Relaxed point defects in BaTe2Sr2Be2O3 (R32)

Each is one defect in a periodic cell, named by the atoms that it adds and removes. Nearby atoms may have rearranged, and its site needn't be the most stable one. Unless it was free, the lattice is the bulk crystal's, which may come from another functional.

Sr in place of one O atom (Ba6Be12O17Sr13Te12, charge +4), loosely relaxed in r2SCAN:
60
Lattice="4.8897 -8.4692 0 2.4448 1.4115 11.4706 -9.7794 -8.4692 0" pbc="T T T"
Ba -2.54 -4.29 0.028
Ba 2.441 -4.212 0.04
Te -0.211 -11.431 1.949
Te -4.843 -11.217 1.966
Te -7.442 -7.114 2.134
Te -2.442 -7.098 2.064
Te 2.473 -7.117 2.065
Te -0.142 -2.8 2.537
Sr 4.815 -8.353 3.766
Sr 1.722 -9.984 3.854
Sr -4.633 -13.598 4.027
Sr -6.939 -9.959 4.015
Sr -2.454 -9.884 3.975
Sr -0.016 -5.947 3.967
Sr -4.85 -5.707 4.01
Be 0.181 -3.243 5.165
O 1.566 -2.973 5.612
O -3.337 -11.572 5.684
O 1.546 -11.515 5.723
O -0.543 -9.937 5.672
O 1.578 -8.341 5.731
O -5.789 -7.277 5.728
Be -2.413 -7.093 5.745
O -3.045 -5.693 5.749
Be -2.428 -4.293 5.741
O -0.897 -4.111 5.66
O -0.889 -12.624 5.829
O -5.817 -12.462 5.803
Be -0.006 -11.39 5.754
Be -4.827 -11.277 5.809
O -3.309 -8.338 5.776
O -0.88 -7.271 5.806
O 4.02 -7.288 5.837
Be -7.306 -7.109 5.758
Be 2.467 -7.071 5.772
O 1.846 -5.661 5.766
Be 2.445 -4.254 5.762
O 1.512 0.075 5.773
O -3.089 -14.196 5.871
Be -2.406 -12.795 5.898
O -5.418 -9.887 5.868
Be -4.829 -8.466 5.861
Be 0.024 -8.502 5.858
Be 5.14 -8.02 6.533
Sr -2.424 -9.9 7.49
Sr -4.844 -5.717 7.528
Sr -0.025 -5.63 7.527
Sr 2.543 -1.561 7.53
Sr 2.207 -9.984 7.573
Sr 4.81 -5.361 7.641
Te 4.859 -8.48 8.982
Te -0.041 -8.48 9.341
Te -2.503 -12.711 9.375
Te -4.9 -8.542 9.392
Te -2.449 -4.235 9.378
Te 2.382 -4.205 9.502
Ba -7.351 -7.074 11.231
Ba -0.071 -11.347 11.352
Ba 2.342 -7.11 11.402
Ba -2.456 -7.02 11.402

Sr in place of one O atom (Ba6Be12O17Sr13Te12, charge +3, atomic moments summing to 0.4 μB), loosely relaxed in r2SCAN:
60
Lattice="4.8897 -8.4692 0 2.4448 1.4115 11.4706 -9.7794 -8.4692 0" pbc="T T T"
Ba 2.43 -4.214 0.014
Te -0.166 -11.421 1.962
Te -4.836 -11.226 1.962
Te -2.407 -7.064 2.073
Te 2.497 -7.071 2.124
Te -7.428 -7.159 2.153
Te -0.103 -2.77 2.212
Sr 4.813 -8.472 3.805
Sr 1.843 -10.034 3.88
Sr -4.695 -13.668 3.983
Sr -6.995 -10.057 4.026
Sr -2.445 -9.877 3.956
Sr -4.863 -5.707 4.009
Sr -0.005 -5.724 4.013
Be 0.039 -2.963 5.595
O -3.341 -11.548 5.677
O 1.511 -11.525 5.748
Be -0.03 -11.373 5.744
O -0.568 -9.923 5.656
O 1.57 -8.35 5.711
O -3.314 -8.332 5.746
O -5.795 -7.264 5.745
Be -7.321 -7.106 5.742
Be -2.411 -7.087 5.716
O -3.054 -5.692 5.746
O 1.533 -2.989 5.692
O -3.093 -14.18 5.795
Be -2.422 -12.782 5.846
O -0.906 -12.614 5.804
O -5.832 -12.463 5.752
Be -4.836 -11.28 5.783
O -5.429 -9.886 5.849
Be -4.838 -8.462 5.843
Be 0.021 -8.49 5.799
O -0.877 -7.249 5.769
Be 2.467 -7.089 5.759
O 1.849 -5.675 5.795
Be -2.45 -4.287 5.799
Be 2.424 -4.258 5.796
O -0.919 -4.087 5.765
O 1.524 0.08 5.796
O 4.02 -7.295 5.853
Be 5.06 -8.212 6.505
Sr 2.289 -9.974 7.517
Sr -2.42 -9.896 7.47
Sr -4.861 -5.701 7.519
Sr -0.013 -5.68 7.544
Sr 2.555 -1.53 7.544
Sr 4.827 -5.448 7.557
Te 4.876 -8.491 9.042
Te -2.505 -12.71 9.354
Te -4.866 -8.511 9.384
Te -0.009 -8.509 9.36
Te -2.446 -4.248 9.371
Te 2.414 -4.241 9.448
Ba -7.343 -7.089 11.257
Ba -0.065 -11.373 11.362
Ba 2.383 -7.1 11.434
Ba -2.425 -7.023 11.424
Ba -0.055 -2.869 11.466

Sr in place of one Te atom (Ba6Be12O18Sr13Te11, charge +2), loosely relaxed in r2SCAN:
60
Lattice="4.8897 -8.4692 0 2.4448 1.4115 11.4706 -9.7794 -8.4692 0" pbc="T T T"
Ba -2.492 -12.652 0.012
Ba -4.924 -8.43 0.04
Ba -2.461 -4.428 0.531
Te 2.441 -6.989 2.021
Te -4.911 -11.298 2.068
Te -0.049 -11.224 2.092
Te -7.352 -7.004 2.067
Te -0.009 -2.728 2.124
Te -2.415 -7.174 2.209
Sr 2.408 -9.805 3.846
Sr -7.314 -9.83 3.889
Sr -4.883 -14.13 3.992
Sr -2.499 -9.921 4
Sr -4.908 -5.647 3.985
Sr 0.089 -5.574 3.998
O 1.523 -11.465 5.496
Be -0.022 -11.314 5.53
O -5.377 -9.853 5.473
Be -4.822 -11.294 5.572
Be -4.813 -8.424 5.648
Be -0.022 -8.41 5.634
O 1.517 -8.247 5.56
Be -2.419 -7.012 5.645
O -0.906 -12.554 5.683
O -3.316 -11.472 5.738
O -3.298 -8.268 5.712
O -5.795 -7.24 5.737
O -0.888 -7.162 5.669
Be -7.339 -7.072 5.719
Be 2.467 -7.032 5.679
O -3.056 -5.613 5.738
Be -2.424 -4.209 5.684
O -0.894 -4.011 5.733
O 1.549 -2.927 5.711
O -3.082 -14.136 5.766
Be -2.436 -12.731 5.785
O -5.793 -12.471 5.771
O -0.552 -9.867 5.776
O 3.995 -7.257 5.759
O 1.864 -5.611 5.784
Be 2.451 -4.183 5.78
O 1.549 0.125 5.793
Be 0.019 -2.784 5.868
Be 4.911 -8.474 5.973
O -0.568 -1.41 6.43
Sr 1.813 -9.905 7.301
Sr 2.872 -1.402 7.255
Sr -2.435 -9.84 7.469
Sr -0.041 -5.651 7.463
Sr -4.874 -5.642 7.461
Sr 4.865 -5.571 7.481
Sr -0.123 -1.533 8.811
Te -2.449 -12.663 9.352
Te -4.855 -8.399 9.392
Te -0.066 -8.355 9.446
Te -2.336 -3.995 9.406
Te 2.242 -3.963 9.41
Ba -2.454 -15.468 11.418
Ba 2.444 -7.005 11.449
Ba -4.887 -11.217 11.455

Sr in place of one Te atom (Ba6Be12O18Sr13Te11, charge +4), loosely relaxed in r2SCAN:
60
Lattice="4.8897 -8.4692 0 2.4448 1.4115 11.4706 -9.7794 -8.4692 0" pbc="T T T"
Ba -0.513 -8.216 0.06
Ba -9.171 -8.084 0.075
Ba -2.555 -4.837 0.079
Sr 2.532 -9.85 0.256
Te 0.174 -11.171 1.826
Te 2.452 -7.183 1.863
Te -0.094 -2.763 1.851
Te -4.909 -11.358 2.026
Te -7.13 -6.892 2.156
Te -2.616 -7.179 2.276
Sr -7.298 -9.828 3.885
Sr -4.878 -14.135 3.953
Sr -2.46 -9.965 4.026
Sr 0 -5.63 3.96
Sr 2.498 -9.89 4.072
Sr -4.866 -5.565 4.051
O -5.829 -12.498 5.631
Be -4.89 -11.274 5.57
O -5.492 -9.859 5.568
O -0.889 -7.209 5.639
O 1.827 -5.646 5.611
Be 2.421 -4.227 5.62
O -0.921 -4.04 5.626
O 1.522 -2.976 5.553
O -3.081 -14.123 5.684
O -0.936 -12.515 5.696
O 1.51 -11.487 5.664
Be -0.021 -11.29 5.68
O -0.605 -9.873 5.721
Be 0.005 -8.455 5.713
Be -4.863 -8.445 5.688
O -3.329 -8.322 5.715
O 1.549 -8.305 5.7
O -5.787 -7.21 5.695
Be -7.322 -7.057 5.681
Be -2.429 -7.073 5.654
Be 2.452 -7.053 5.701
O -3.048 -5.66 5.74
Be -2.444 -4.252 5.727
Be -0.002 -2.806 5.684
Be -2.458 -12.715 5.752
O -3.381 -11.481 5.75
Be 4.902 -8.458 5.831
O 3.991 -7.21 5.82
O 1.544 0.156 5.777
O -0.623 -1.401 5.912
Sr 4.894 -5.438 7.342
Sr 2.578 -1.515 7.277
Sr 2.266 -9.965 7.414
Sr -4.889 -5.671 7.438
Sr -0.032 -5.644 7.37
Sr -2.454 -9.881 7.451
Te -2.461 -12.732 9.33
Te -4.998 -8.5 9.325
Te 0.02 -8.421 9.325
Te -2.448 -4.23 9.344
Te 2.395 -4.224 9.319
Ba -4.876 -11.297 11.355
Ba 0.007 -11.213 11.389
Ba -2.516 -7.181 11.408

Sr in place of one Te atom (Ba6Be12O18Sr13Te11, charge -2), relaxed in r2SCAN:
60
Lattice="4.8897 -8.4692 0 2.4448 1.4115 11.4706 -9.7794 -8.4692 0" pbc="T T T"
Te -0.1 -2.745 1.934
Te -4.927 -11.344 2.034
Te 0.118 -11.216 1.989
Te 2.449 -7.184 1.964
Te -2.552 -7.091 2.229
Te -7.246 -6.954 2.159
Sr -7.32 -9.874 3.948
Sr -2.443 -9.919 3.931
Sr 0.001 -5.625 3.922
Sr -4.907 -14.107 3.974
Sr 2.439 -9.882 4.045
Sr -4.875 -5.576 3.976
Be -2.446 -7.061 5.628
O 1.815 -5.641 5.642
O -3.069 -14.114 5.719
O -5.794 -12.555 5.718
O -0.914 -12.52 5.728
O -3.365 -11.459 5.679
Be -4.901 -11.295 5.665
Be 0.004 -11.276 5.699
O -5.529 -9.881 5.69
O -0.621 -9.869 5.66
Be -4.885 -8.471 5.733
Be 0.002 -8.46 5.744
O -8.244 -8.298 5.715
O -3.349 -8.316 5.685
O -5.792 -7.216 5.696
O -0.902 -7.209 5.653
O 3.981 -7.218 5.733
Be -7.325 -7.051 5.654
Be 2.443 -7.05 5.686
O -3.067 -5.642 5.721
Be 2.448 -4.231 5.745
O -0.908 -4.063 5.667
O 1.542 -2.978 5.672
Be 0.008 -2.819 5.685
Be -2.451 -12.699 5.757
O 1.537 -11.448 5.759
Be 4.893 -8.463 5.776
O 1.543 -8.301 5.751
Be -2.444 -4.229 5.78
O -0.617 -1.407 5.763
Sr -2.447 -9.884 7.426
Sr -0.024 -5.666 7.439
Sr -4.899 -5.676 7.466
Sr 4.928 -5.681 7.51
Sr 2.427 -1.38 7.499
Sr 2.482 -9.838 7.578
Te 2.446 -4.261 9.217
Te -2.393 -12.615 9.312
Te -4.806 -8.509 9.286
Te -0.112 -8.474 9.26
Te -2.505 -4.303 9.284
Sr 4.905 -8.401 11.283
Ba 0.102 -11.214 11.398
Ba -2.434 -7.057 11.409
Ba -6.879 -6.851 11.409
Ba 1.999 -6.891 11.39
Ba -0.044 -3.249 11.357
Ba 4.828 -2.866 11.361

Sr in place of one Te atom (Ba6Be12O18Sr13Te11, charge +1, atomic moments summing to 0.2 μB), loosely relaxed in r2SCAN:
60
Lattice="4.8897 -8.4692 0 2.4448 1.4115 11.4706 -9.7794 -8.4692 0" pbc="T T T"
Ba -2.497 -12.68 0.003
Ba -4.893 -8.417 0.026
Ba -2.443 -4.415 0.498
Te 2.436 -6.971 1.997
Te -4.897 -11.29 2.053
Te -0.105 -11.269 2.112
Te -7.351 -7.034 2.052
Te -2.394 -7.181 2.217
Te 0.017 -2.756 2.166
Sr 2.374 -9.807 3.79
Sr -7.314 -9.855 3.897
Sr -4.88 -14.148 3.964
Sr -2.501 -9.92 3.988
Sr -4.899 -5.648 3.997
Sr 0.088 -5.577 4.026
O 1.532 -11.458 5.485
Be -0.016 -11.311 5.531
O -5.388 -9.857 5.518
O 1.506 -8.248 5.512
Be -4.827 -11.297 5.595
Be -0.029 -8.411 5.633
O -3.082 -14.133 5.745
O -0.901 -12.552 5.708
O -5.783 -12.493 5.737
O -3.315 -11.469 5.736
Be -4.819 -8.429 5.681
O -3.302 -8.269 5.728
O 3.997 -7.276 5.683
O -5.795 -7.238 5.748
O -0.891 -7.161 5.707
Be -7.34 -7.069 5.694
Be -2.421 -7.01 5.669
Be 2.471 -7.043 5.654
O -3.054 -5.607 5.743
Be -2.415 -4.202 5.7
O 1.562 -2.933 5.722
O 1.55 0.129 5.715
Be -2.436 -12.73 5.786
O -0.562 -9.866 5.761
O 1.875 -5.619 5.787
Be 2.46 -4.188 5.773
O -0.885 -4.009 5.773
Be 4.918 -8.481 5.95
Be 0.034 -2.781 5.922
O -0.525 -1.4 6.478
Sr 1.874 -9.876 7.272
Sr 2.795 -1.356 7.28
Sr -2.428 -9.853 7.484
Sr -4.877 -5.64 7.464
Sr 0 -5.645 7.495
Sr 4.824 -5.613 7.465
Sr -0.186 -1.289 8.944
Te -2.478 -12.679 9.349
Te -4.812 -8.401 9.387
Te -0.082 -8.4 9.443
Te -2.338 -3.977 9.401
Te 2.229 -3.913 9.407
Ba -4.904 -11.215 11.443
Ba 2.487 -7.051 11.391
Ba 7.274 -7.071 11.395

Sr in place of one Te atom (Ba6Be12O18Sr13Te11, charge -1, atomic moments summing to 0.3 μB), loosely relaxed in r2SCAN:
60
Lattice="4.8897 -8.4692 0 2.4448 1.4115 11.4706 -9.7794 -8.4692 0" pbc="T T T"
Te -0.102 -2.762 1.928
Te -4.919 -11.338 2.037
Te 0.116 -11.218 1.954
Te 2.447 -7.181 1.953
Te -7.221 -6.95 2.153
Te -2.534 -7.106 2.277
Sr -7.328 -9.874 3.94
Sr -2.44 -9.933 3.94
Sr 0.008 -5.625 3.933
Sr -4.902 -14.112 3.968
Sr 2.439 -9.885 4.022
Sr -4.88 -5.567 3.979
Be -2.444 -7.062 5.635
O -3.068 -14.113 5.717
O -0.919 -12.513 5.723
O -3.368 -11.458 5.696
O 1.537 -11.45 5.746
Be -4.904 -11.295 5.671
Be 0.004 -11.274 5.702
O -5.53 -9.881 5.692
O -0.621 -9.868 5.671
Be -4.884 -8.47 5.733
Be 0.003 -8.458 5.747
O -8.244 -8.296 5.702
O -3.348 -8.317 5.694
O 1.543 -8.303 5.744
O -5.791 -7.215 5.693
O -0.899 -7.208 5.671
O 3.98 -7.219 5.729
Be -7.324 -7.05 5.652
Be 2.443 -7.052 5.686
O -3.067 -5.643 5.729
O 1.815 -5.642 5.657
Be 2.448 -4.233 5.747
O -0.908 -4.063 5.679
O 3.985 -4.086 5.718
O 1.543 -2.98 5.666
Be 0.009 -2.82 5.675
O -0.617 -1.408 5.747
Be -2.454 -12.698 5.762
Be 4.893 -8.464 5.765
Be -2.443 -4.231 5.778
Sr -2.448 -9.878 7.442
Sr -4.895 -5.66 7.462
Sr -0.03 -5.661 7.454
Sr 4.924 -5.682 7.509
Sr 2.421 -1.369 7.487
Sr 2.483 -9.85 7.553
Te 2.455 -4.225 9.2
Te -2.398 -12.627 9.318
Te -4.812 -8.494 9.292
Te -0.093 -8.492 9.261
Te -2.534 -4.289 9.279
Sr 4.883 -8.44 11.278
Ba 0.072 -11.212 11.405
Ba -2.4 -7.059 11.418
Ba -6.904 -6.839 11.412
Ba 1.991 -6.847 11.368
Ba -0.027 -3.299 11.372
Ba 4.84 -2.86 11.37

Be in place of one O atom (Ba6Be13O17Sr12Te12, charge +2), relaxed in r2SCAN:
60
Lattice="4.8897 -8.4692 0 2.4448 1.4115 11.4706 -9.7794 -8.4692 0" pbc="T T T"
Ba -4.908 -16.891 0.005
Ba -7.304 -12.671 0.049
Te -4.704 -11.328 1.973
Te 0.054 -11.266 2.048
Te -7.326 -6.921 2.009
Te -2.449 -7.049 2.052
Te 2.396 -7.032 2.101
Te 0.259 -2.535 2.479
Sr -6.68 -9.581 3.631
Sr -4.945 -14.088 3.942
Sr -4.869 -5.622 3.932
Sr -2.393 -9.912 3.984
Sr 2.334 -9.839 3.982
Sr -0.09 -5.667 3.99
Be 0.806 -1.479 5.115
O 1.398 -0.045 5.442
Be -7.401 -7.154 5.532
O -5.889 -7.361 5.581
O -3.128 -14.239 5.718
Be -2.479 -12.801 5.75
O -0.947 -12.593 5.705
O -3.389 -11.559 5.724
Be -4.901 -11.331 5.679
Be -0.033 -11.335 5.704
O -3.362 -8.345 5.749
O -0.947 -7.237 5.743
Be -2.481 -7.083 5.711
Be 2.366 -6.985 5.716
O -3.15 -5.689 5.749
O 1.726 -5.563 5.723
Be 2.363 -4.166 5.715
O 3.882 -4.032 5.685
O 1.406 -2.837 5.713
O 1.509 -11.473 5.755
O -5.489 -9.916 5.756
O -0.628 -9.908 5.761
Be -4.872 -8.507 5.789
Be -0.035 -8.476 5.804
O 1.505 -8.269 5.772
O 3.91 -7.153 5.798
Be 4.757 -8.364 5.912
Be -2.535 -4.287 5.86
O -0.992 -4.16 5.89
Be -0.161 -2.965 5.859
Sr -2.472 -9.933 7.492
Sr -4.973 -5.708 7.462
Sr 4.853 -5.52 7.512
Sr 2.284 -9.889 7.552
Sr -0.026 -5.751 7.558
Sr 2.589 -1.439 7.586
Te 4.917 -8.458 9.201
Te -2.425 -4.235 9.336
Te -2.464 -12.704 9.397
Te -4.892 -8.458 9.405
Te -0.021 -8.479 9.394
Te 2.437 -4.185 9.396
Ba 0.073 -11.286 11.376
Ba -2.402 -7.012 11.398
Ba 2.449 -7.047 11.445
Ba -0.002 -2.79 11.462

Be in place of one O atom (Ba6Be13O17Sr12Te12, charge +4), relaxed in r2SCAN:
60
Lattice="4.8897 -8.4692 0 2.4448 1.4115 11.4706 -9.7794 -8.4692 0" pbc="T T T"
Ba -4.914 -16.866 0.046
Ba -7.308 -12.661 0.061
Te -4.733 -11.339 2.017
Te 0.049 -11.256 1.994
Te -2.535 -7.089 1.96
Te -7.37 -6.907 2.009
Te 2.335 -6.992 2.081
Te 0.188 -2.366 2.837
Sr -6.603 -9.475 3.654
Sr -0.261 -5.85 3.821
Sr -4.913 -14.115 3.907
Sr 2.115 -9.752 3.91
Sr -4.871 -5.622 3.891
Sr -2.36 -9.917 3.989
Be 0.905 -1.577 5.094
O -5.931 -7.432 5.533
Be -4.813 -11.317 5.646
Be -7.418 -7.162 5.561
O 1.239 -0.102 5.566
O -0.9 -12.611 5.685
O -5.757 -12.528 5.652
O -3.311 -11.547 5.746
O 1.588 -11.469 5.683
Be 0.028 -11.367 5.67
O -0.99 -7.266 5.705
Be -2.518 -7.088 5.69
Be 2.31 -6.825 5.748
O -3.128 -5.677 5.703
O 1.588 -5.291 5.703
Be 2.562 -4.058 5.723
Be 0.525 -3.988 5.748
O -3.119 -14.251 5.765
Be -2.432 -12.81 5.75
O -5.469 -9.947 5.777
O -0.524 -9.917 5.761
Be -4.879 -8.535 5.801
Be -0.039 -8.452 5.808
O -3.38 -8.347 5.759
O 1.48 -8.119 5.804
O 3.848 -6.991 5.842
Be -2.445 -4.287 5.79
O -0.898 -4.236 5.823
O 1.525 -2.797 5.798
Be 4.88 -7.949 6.299
Sr -4.966 -5.726 7.448
Sr -2.459 -9.929 7.502
Sr 2.081 -9.926 7.57
Sr 4.928 -5.29 7.588
Sr 2.637 -1.412 7.623
Sr -0.224 -5.881 7.667
Te 4.814 -8.438 8.829
Te -2.53 -4.25 9.308
Te -4.93 -8.457 9.433
Te -0.094 -8.523 9.439
Te 2.366 -4.183 9.357
Te -2.438 -12.689 9.451
Ba -0.128 -2.864 11.322
Ba 0.029 -11.29 11.431
Ba -2.509 -7.047 11.403
Ba 2.406 -7.028 11.379

Be in place of one O atom (Ba6Be13O17Sr12Te12, charge -2), relaxed in r2SCAN:
60
Lattice="4.8897 -8.4692 0 2.4448 1.4115 11.4706 -9.7794 -8.4692 0" pbc="T T T"
Ba -4.861 -8.498 0.013
Ba 2.428 -4.25 0.01
Ba 4.831 -8.467 0.271
Te -7.189 -6.986 2.032
Te 2.22 -7.009 2.036
Te -0.103 -11.351 2.058
Te -4.879 -11.35 2.102
Te -2.465 -7.07 2.152
Te -0.002 -2.908 2.162
Be -0.117 -1.068 3.63
Sr -4.919 -14.333 3.923
Sr 2.021 -9.803 3.887
Sr -2.492 -9.88 4.015
Sr -7.147 -9.758 4.024
Sr -0.011 -5.661 4.002
Sr -4.885 -5.642 4.028
Be 4.986 -8.495 5.456
Be 0.078 -2.752 5.458
O -3.048 -14.127 5.695
O -5.745 -12.601 5.739
O -0.646 -9.869 5.742
Be 2.454 -7.089 5.729
O 1.845 -5.665 5.725
O -0.891 -3.968 5.69
O 1.587 -2.994 5.714
Be -2.433 -12.719 5.795
O -0.892 -12.546 5.8
O -3.32 -11.461 5.77
O 1.527 -11.414 5.766
Be -4.862 -11.34 5.758
Be -0.014 -11.283 5.756
O -3.326 -8.281 5.826
O 1.512 -8.316 5.787
O 3.971 -7.325 5.809
O -5.759 -7.229 5.774
O -0.896 -7.184 5.795
Be -7.297 -7.059 5.773
Be -2.427 -7.024 5.751
O -3.037 -5.601 5.761
Be 2.495 -4.251 5.757
Be -2.422 -4.174 5.769
O -5.45 -9.907 5.887
Be -4.857 -8.479 5.886
Be -0.026 -8.451 5.869
O -8.191 -8.289 5.911
Sr -2.493 -9.908 7.539
Sr 2.518 -9.848 7.49
Sr 4.926 -5.775 7.471
Sr -4.862 -5.654 7.543
Sr 0.02 -5.529 7.472
Sr 2.383 -1.432 7.552
Te -0.014 -8.464 9.31
Te -2.463 -12.781 9.382
Te 2.469 -4.278 9.366
Te -2.428 -4.221 9.375
Te -4.933 -8.463 9.456
Te 4.889 -8.486 9.5
Ba -0.054 -11.304 11.424
Ba 2.373 -7.08 11.449
Ba -0.017 -2.87 11.467

Be in place of one O atom (Ba6Be13O17Sr12Te12, charge +3, atomic moments summing to 0.4 μB), loosely relaxed in r2SCAN:
60
Lattice="4.8897 -8.4692 0 2.4448 1.4115 11.4706 -9.7794 -8.4692 0" pbc="T T T"
Ba -2.488 -4.255 0.006
Ba -7.27 -12.727 0.059
Te 0.016 -11.273 2.039
Te -2.466 -7.099 2.028
Te 2.472 -7.121 2.022
Te -4.773 -11.342 2.052
Te -7.363 -7.032 2.088
Te 0.048 -2.824 2.444
Sr -6.948 -9.787 3.705
Sr 2.234 -9.833 3.908
Sr -0.044 -6.006 3.867
Sr -4.907 -5.671 3.944
Sr -4.945 -14.118 3.981
Sr -2.41 -9.923 3.999
Be 0.006 -3.238 4.951
O -0.96 -4.192 5.489
Be -4.901 -11.28 5.632
O 1.389 -2.756 5.597
O -0.944 -12.587 5.699
O 1.537 -11.489 5.671
Be -0.012 -11.351 5.669
O -5.514 -9.878 5.699
O -3.367 -8.351 5.737
O 1.527 -8.226 5.725
O -5.876 -7.306 5.73
Be -7.377 -7.113 5.704
Be -2.485 -7.094 5.706
O -3.133 -5.695 5.727
O 1.7 -5.511 5.659
Be -2.493 -4.302 5.655
Be 2.357 -4.137 5.696
O 3.857 -3.961 5.672
Be 0.743 -1.377 5.687
O -3.143 -14.21 5.779
Be -2.473 -12.783 5.781
O -3.403 -11.546 5.788
O -0.576 -9.915 5.765
Be -4.881 -8.481 5.766
Be -0.013 -8.478 5.834
O -0.954 -7.268 5.763
Be 2.373 -6.924 5.767
O 1.384 0.001 5.799
O 3.908 -7.02 5.941
Be 4.884 -7.994 6.451
Sr -2.42 -9.909 7.502
Sr 2.221 -9.941 7.521
Sr -4.911 -5.675 7.487
Sr -0.102 -5.613 7.456
Sr 4.88 -5.247 7.558
Sr 2.794 -1.434 7.687
Te 4.932 -8.441 8.965
Te -0.001 -8.437 9.34
Te -2.411 -12.7 9.436
Te -2.44 -4.211 9.351
Te 2.402 -4.162 9.405
Te -4.813 -8.471 9.465
Ba 0.047 -11.292 11.423
Ba 2.417 -7.066 11.386
Ba -2.405 -7.031 11.441
Ba -7.285 -7.035 11.459

Be in place of one O atom (Ba6Be13O17Sr12Te12, charge -1, atomic moments summing to 0.4 μB), loosely relaxed in r2SCAN:
60
Lattice="4.8897 -8.4692 0 2.4448 1.4115 11.4706 -9.7794 -8.4692 0" pbc="T T T"
Ba -4.876 -8.499 0
Ba -2.474 -4.287 0.012
Ba 4.85 -8.489 0.331
Te -0.113 -11.348 2.026
Te -7.176 -6.982 2.045
Te 2.243 -6.964 2.027
Te -4.885 -11.351 2.105
Te -2.465 -7.104 2.135
Te -0.032 -2.954 2.135
Be -0.176 -1.099 3.64
Sr -4.905 -14.319 3.943
Sr 1.971 -9.779 3.877
Sr -2.475 -9.89 4.028
Sr -7.176 -9.781 4.022
Sr -0.02 -5.674 4.016
Sr -4.876 -5.631 4.022
Be 4.995 -8.472 5.419
Be 0.084 -2.777 5.43
O -3.046 -14.125 5.714
O -5.75 -12.597 5.74
Be 2.456 -7.087 5.74
Be -2.429 -7.024 5.75
O 1.847 -5.663 5.734
O -3.031 -5.598 5.749
O -0.885 -3.96 5.718
O 1.585 -2.995 5.71
Be -2.432 -12.717 5.795
O -0.893 -12.542 5.791
O -3.323 -11.463 5.772
O 1.528 -11.411 5.773
Be -4.862 -11.337 5.751
Be -0.012 -11.28 5.764
O -0.645 -9.867 5.756
O -3.325 -8.28 5.813
O 1.507 -8.306 5.806
O 3.974 -7.334 5.826
O -5.756 -7.224 5.772
O -0.9 -7.185 5.804
Be -7.292 -7.056 5.768
Be 2.494 -4.253 5.762
Be -2.42 -4.169 5.774
O -5.449 -9.903 5.869
Be -4.855 -8.474 5.876
Be -0.029 -8.451 5.884
O -8.191 -8.286 5.901
Sr -2.491 -9.907 7.536
Sr 2.538 -9.847 7.461
Sr 4.928 -5.768 7.475
Sr -4.863 -5.646 7.524
Sr 0.025 -5.55 7.474
Sr 2.414 -1.427 7.531
Te 0.005 -8.466 9.325
Te -2.469 -12.772 9.406
Te -4.934 -8.447 9.445
Te 2.454 -4.255 9.387
Te -2.437 -4.231 9.371
Te 4.897 -8.507 9.502
Ba -0.044 -11.317 11.424
Ba 2.395 -7.068 11.447
Ba 4.883 -2.826 11.461

Be in place of one Te atom (Ba6Be13O18Sr12Te11, charge +2), loosely relaxed in r2SCAN:
60
Lattice="4.8897 -8.4692 0 2.4448 1.4115 11.4706 -9.7794 -8.4692 0" pbc="T T T"
Ba -0.173 -8.382 0.134
Ba -9.568 -8.341 0.155
Ba -2.471 -4.439 0.152
Te 0.027 -11.261 2.017
Te 2.451 -7.099 2.017
Te -0.034 -2.794 2.003
Te -4.89 -11.298 2.065
Te -7.265 -7.005 2.116
Te -2.503 -7.096 2.154
Sr -7.337 -9.864 3.921
Sr -4.907 -14.122 3.959
Sr -2.443 -9.911 4.004
Sr 2.452 -9.886 3.95
Sr -4.893 -5.615 4.009
Sr 0.012 -5.639 3.973
Be -4.882 -11.274 5.616
O -5.501 -9.864 5.649
O -3.084 -14.117 5.7
O -5.819 -12.502 5.682
O -0.922 -12.534 5.719
O -3.363 -11.465 5.748
O 1.521 -11.475 5.662
Be -0.013 -11.295 5.661
O -0.616 -9.879 5.747
Be 0.002 -8.46 5.738
Be -4.875 -8.45 5.741
O -3.341 -8.311 5.738
O 1.54 -8.304 5.686
O -5.799 -7.214 5.734
O -0.901 -7.214 5.699
Be -7.334 -7.056 5.712
Be -2.437 -7.061 5.677
Be 2.448 -7.057 5.703
O -3.068 -5.653 5.73
O 1.827 -5.643 5.692
Be -2.445 -4.247 5.731
Be 2.426 -4.227 5.704
O -0.915 -4.061 5.694
O 1.524 -2.978 5.658
Be -0.011 -2.813 5.691
Be -2.45 -12.71 5.759
Be 4.891 -8.463 5.827
O 3.986 -7.211 5.837
O -0.633 -1.401 5.831
O 1.538 0.157 5.826
Sr 2.309 -9.942 7.381
Sr -0.02 -5.641 7.442
Sr 4.89 -5.485 7.389
Sr 2.563 -1.492 7.38
Sr -2.439 -9.878 7.477
Sr -4.875 -5.642 7.473
Te -2.469 -12.769 9.376
Te -4.972 -8.47 9.368
Te 0.06 -8.441 9.379
Te -2.402 -4.178 9.38
Te 2.418 -4.236 9.379
Be 5.001 -8.455 9.792
Ba -2.462 -7.092 11.434
Ba -4.889 -11.289 11.456
Ba 0.006 -11.263 11.454
